Crystal record: Zn2LaAs2 (P-3m1)

This crystal was derived from Mg2LaAs2 (P-3m1; itself a constructed crystal) by replacing Mg by Zn.

How was it computed?
r2SCAN: meta-GGA DFT, gave the structure
HSE06: hybrid DFT, relaxed for itself

Computing times, on virtual CPUs of a shared AMD EPYC server
Method | k-points | One run
r2SCAN | 11×11×6 | 48 s on 1 CPU
r2SCAN+SOC | 11×11×6 | 86 s on 1 CPU
HSE12 | 9×9×5 | 40 s on 6 CPUs
HSE06 | 9×9×5 | 39 s on 6 CPUs
One run is the wall time to compute the 5-atom cell from scratch, at fixed geometry with those k-points, plus any analysis of its bands, orbitals and charges, which differs between methods.

The plasma energy is the unscreened one, from the bands' slopes on the Fermi surface, which was sampled on a fine grid of its own, and not on the k-mesh. It is not the plasmon's energy, which is shifted by transitions between bands. Among metals that have been measured, Drude fits to optical data mostly come within 10% of such values for simple and noble metals. They are up to about 40% lower for transition metals and their compounds, and lower still for strongly correlated ones. The mean over directions is a root mean square, and can be far from the value in any one direction: here the values in the basal plane and along c differ by a factor of up to 3.4. The resistivity is only the part that phonons cause in a perfect, ordered crystal, by the Boltzmann equation with harmonic phonons and no thermal expansion. In tests, half of 74 compounds measured 1.1 to 2 times r2SCAN's value, or 1.2 to 2.1 times PBEsol's, in part from their defects. A quarter measured more, carbides often several times as much, and a few about a third less than was computed. The mean over directions is the inverse of the mean conductivity, and is near a polycrystal's value. HSE06 tends to make a metal's bands too wide and its moments too large, so a GGA is often nearer to measurement.

Where are the atoms?
The crystal is trigonal (P-3m1). Its primitive cell in extended XYZ format, in Å:
5
Lattice="4.2912 0 0 -2.1456 3.7162 0 0 0 6.8988" pbc="T T T"
Zn 0 2.478 2.449
Zn 2.146 1.239 4.45
As 0 2.478 5.002
As 2.146 1.239 1.897
La 0 0 0

What does the calculation predict?
Formation energy (eV/atom): r2SCAN gives −0.809, HSE06 gives −0.810
Volume per atom (Å³): r2SCAN gives 22.00, HSE06 gives 22.16
Resistivity from phonons at 300 K (mean over directions), in μΩ cm: r2SCAN gives 59.4
Drude plasma energy (mean over directions), in eV: r2SCAN gives 3.93

It has no band gap in r2SCAN. It has none in HSE12 or HSE06 either. PBEsol in a DFT program disagrees on the resistivity from phonons at 300 K (mean over directions), giving 43.3 μΩ cm.

What is known of its stability?
At 0 K, r2SCAN finds no imaginary vibration in a supercell of 160 atoms.